Relaxed point defects in Hf3C2N (P-3m1)

Each is one defect in a periodic cell, named by the atoms that it adds and removes. Nearby atoms may have rearranged, and its site needn't be the most stable one. Unless it was free, the lattice is the bulk crystal's, which may come from another functional.

Os in place of one Hf atom (C18Hf26N9Os), relaxed in PBEsol:
54
Lattice="4.8555 -2.8033 -7.926 0 5.6067 -7.926 4.8555 2.8033 7.926" pbc="T T T"
N 4.856 2.803 -11.865
Hf 4.856 0.914 -10.525
Hf 3.219 3.748 -10.525
Hf 6.492 3.748 -10.525
C 4.856 -0.946 -9.268
C 3.235 1.868 -9.275
C 6.476 1.868 -9.275
C 1.609 4.678 -9.268
C 4.856 4.675 -9.275
C 8.102 4.678 -9.268
Hf 3.245 -0.014 -7.926
Hf 1.61 2.818 -7.926
Hf 4.856 2.803 -7.928
C 4.856 0.916 -6.571
C 3.221 3.747 -6.571
C 6.49 3.747 -6.571
Hf 4.856 -0.941 -5.333
Hf 3.237 1.869 -5.314
Hf 6.474 1.869 -5.314
Hf 1.613 4.675 -5.333
Hf 4.856 4.672 -5.314
Hf 8.098 4.675 -5.333
N 3.238 0.002 -3.963
N 6.473 0.002 -3.963
N 1.621 2.803 -3.963
N 4.856 2.803 -3.963
N 8.09 2.803 -3.963
N 3.238 5.605 -3.963
N 6.473 5.605 -3.963
Hf 1.613 0.931 -2.593
Hf 4.856 0.934 -2.612
Hf 8.098 0.931 -2.593
Hf 3.237 3.738 -2.612
Hf 6.474 3.738 -2.612
Hf 4.856 6.548 -2.593
C 3.221 1.86 -1.355
C 6.49 1.86 -1.355
C 4.856 4.691 -1.355
Os 0 0 0
Hf 3.22 0 0
Hf 6.491 0 0
Hf 1.61 2.789 0
Hf 4.856 2.803 0.002
Hf 3.245 5.621 0
C 1.609 0.929 1.342
C 4.856 0.932 1.349
C 8.102 0.929 1.342
C 3.235 3.739 1.349
C 6.476 3.739 1.349
C 4.856 6.552 1.342
Hf 3.219 1.859 2.599
Hf 6.492 1.859 2.599
Hf 4.856 4.693 2.599
N 4.856 2.803 3.939

Os in place of one C atom (C17Hf27N9Os), relaxed in PBEsol:
54
Lattice="4.8555 -2.8033 -7.926 0 5.6067 -7.926 4.8555 2.8033 7.926" pbc="T T T"
N 4.86 2.758 -11.914
Hf 3.158 3.692 -10.637
Hf 6.562 3.693 -10.635
Hf 4.86 0.927 -10.548
C 4.86 -0.932 -9.275
C 3.23 1.837 -9.285
C 6.49 1.837 -9.285
C 1.587 4.683 -9.285
C 8.133 4.682 -9.285
Os 4.859 4.674 -9.178
Hf 3.245 0 -7.925
Hf 1.625 2.807 -7.928
Hf 4.861 2.618 -7.835
C 3.223 3.73 -6.565
C 6.497 3.73 -6.565
C 4.86 0.903 -6.534
Hf 4.86 -0.932 -5.262
Hf 3.216 1.867 -5.302
Hf 6.504 1.867 -5.302
Hf 1.606 4.655 -5.302
Hf 4.86 4.675 -5.343
Hf 8.114 4.655 -5.303
N 3.2 0.027 -3.988
N 6.52 0.027 -3.987
N 1.615 2.801 -3.967
N 4.86 2.819 -3.979
N 8.105 2.801 -3.967
N 3.253 5.603 -3.979
N 6.467 5.602 -3.979
Hf 4.86 1.033 -2.71
Hf 1.615 0.942 -2.622
Hf 8.106 0.942 -2.622
Hf 3.243 3.741 -2.612
Hf 6.477 3.741 -2.612
Hf 4.86 6.542 -2.612
C 3.217 1.899 -1.359
C 6.503 1.899 -1.359
C 4.86 4.675 -1.364
Hf 0.005 0.007 0.001
Hf 1.619 2.804 0.001
Hf 4.86 2.805 -0.001
Hf 3.241 5.61 -0.001
Hf 3.079 0.097 0.092
Hf 6.641 0.096 0.09
C 1.593 0.954 1.392
C 4.86 0.958 1.361
C 8.126 0.954 1.392
C 3.25 3.745 1.351
C 6.471 3.745 1.351
C 4.86 6.535 1.351
Hf 3.25 1.896 2.624
Hf 6.47 1.896 2.623
Hf 4.86 4.675 2.603
N 4.86 2.815 3.959

Os in place of one N atom (C18Hf27N8Os), relaxed in PBEsol:
54
Lattice="4.8555 -2.8033 -7.926 0 5.6067 -7.926 4.8555 2.8033 7.926" pbc="T T T"
Hf 4.86 2.806 -15.811
Os 4.86 2.806 -11.603
Hf 4.86 0.673 -10.498
Hf 3.013 3.872 -10.498
Hf 6.707 3.872 -10.498
C 3.224 1.861 -9.299
C 6.496 1.862 -9.299
C 4.86 4.695 -9.299
C 4.86 -0.994 -9.221
C 1.57 4.706 -9.221
C 8.151 4.706 -9.221
Hf 4.86 2.806 -8.017
C 4.86 0.948 -6.592
C 3.251 3.735 -6.592
C 6.47 3.735 -6.592
Hf 4.86 -0.902 -5.351
Hf 1.649 4.66 -5.351
Hf 8.072 4.66 -5.351
Hf 3.243 1.873 -5.322
Hf 6.477 1.873 -5.322
Hf 4.86 4.673 -5.322
N 3.193 0.055 -3.962
N 6.528 0.055 -3.962
N 1.644 2.738 -3.962
N 8.076 2.738 -3.962
N 4.86 2.806 -3.985
N 3.311 5.625 -3.962
N 6.409 5.625 -3.962
Hf 1.623 0.937 -2.614
Hf 4.86 0.934 -2.625
Hf 8.097 0.937 -2.614
Hf 3.239 3.742 -2.625
Hf 6.481 3.742 -2.625
Hf 4.86 6.544 -2.614
C 3.25 1.876 -1.361
C 6.47 1.876 -1.361
C 4.86 4.665 -1.361
Hf 3.249 0.02 0.003
Hf 6.472 0.02 0.003
Hf 1.641 2.803 0.003
Hf 4.86 2.806 -0.017
Hf 8.079 2.803 0.003
Hf 3.253 5.595 0.003
Hf 6.467 5.595 0.003
C 4.86 0.941 1.346
C 1.649 0.952 1.337
C 8.072 0.952 1.337
C 3.245 3.738 1.346
C 6.475 3.738 1.346
C 4.86 6.514 1.337
Hf 3.256 1.88 2.598
Hf 6.464 1.88 2.598
Hf 4.86 4.658 2.598
N 4.86 2.806 3.965
